Relaxed structures: Fm-3m Au(110) on R3m BaTiO3(11-20)

2 cells of Au(110) on 1 of BaTiO3(11-20), with [001] along [1-10-1]; the film is strained by −2.5% and −2.8% in the plane and +4.4% along its normal. The learned potential PET-MAD placed the film on the substrate, for up to three pairs of terminations. DFT then relaxed up to 6 Å on each side of the interface, with the rest of the substrate held and the rest of the film rigid, and the same atoms of each slab alone.

The interface (Au16Ba7O21Ti7), relaxed in r2SCAN+rVV10:
51
Lattice="4.0016 0 0 0.0153 5.6645 0 0 0 46.08" pbc="T T F"
O 1.975 4.232 7.091
Ba 3.998 5.642 8.123
O 3.96 2.667 8.267
Ti 2.004 3.031 8.346
O 1.957 1.244 9.607
O 1.97 4.158 9.758
Ti 2.058 0.079 11.065
Ba 4.006 2.823 11.121
O 3.941 5.612 11.068
O 1.961 1.338 12.486
O 1.969 4.17 12.521
O 3.941 2.771 13.917
Ti 2.047 2.886 13.917
Ba 4.014 5.661 13.917
O 1.961 1.338 15.348
O 1.969 4.17 15.313
Ti 2.039 0.054 16.744
Ba 4.007 2.829 16.744
O 3.949 5.604 16.744
O 1.961 1.338 18.14
O 1.969 4.17 18.175
O 3.941 2.771 19.571
Ti 2.047 2.886 19.571
Ba 4.014 5.661 19.571
O 1.967 4.164 20.943
O 1.961 1.339 21.047
Ti 2.065 0.051 22.437
Ba 4.008 2.8 22.358
O 3.932 5.597 22.426
O 1.972 4.102 23.698
O 1.94 1.217 23.921
Ti 2.041 2.953 25.08
O 3.931 2.688 25.17
Ba 3.991 5.662 25.508
O 1.953 4.228 26.339
Au 2.028 1.34 28.405
Au 2.048 4.153 28.504
Au 0.033 2.734 29.877
Au 0.04 5.608 29.853
Au 2.027 1.339 31.424
Au 2.037 4.175 31.373
Au 0.03 2.761 32.908
Au 0.039 5.587 32.903
Au 2.028 1.343 34.423
Au 2.035 4.176 34.423
Au 0.03 2.762 35.929
Au 0.038 5.594 35.929
Au 2.029 1.343 37.531
Au 2.036 4.176 37.531
Au 0.034 2.759 38.916
Au 0.042 5.591 38.916

The strained slab of Fm-3m Au(110) alone (Au16), relaxed in r2SCAN+rVV10:
16
Lattice="4.0016 0 0 0.0153 5.6645 0 0 0 24" pbc="T T F"
Au 2.025 1.346 6.777
Au 2.033 4.178 6.777
Au 0.028 2.762 8.16
Au 0.035 5.594 8.16
Au 2.024 1.345 9.748
Au 2.032 4.178 9.748
Au 0.027 2.761 11.233
Au 0.035 5.594 11.233
Au 2.024 1.345 12.77
Au 2.032 4.178 12.77
Au 0.027 2.764 14.276
Au 0.035 5.596 14.276
Au 2.025 1.345 15.878
Au 2.033 4.178 15.878
Au 0.031 2.761 17.263
Au 0.038 5.593 17.263
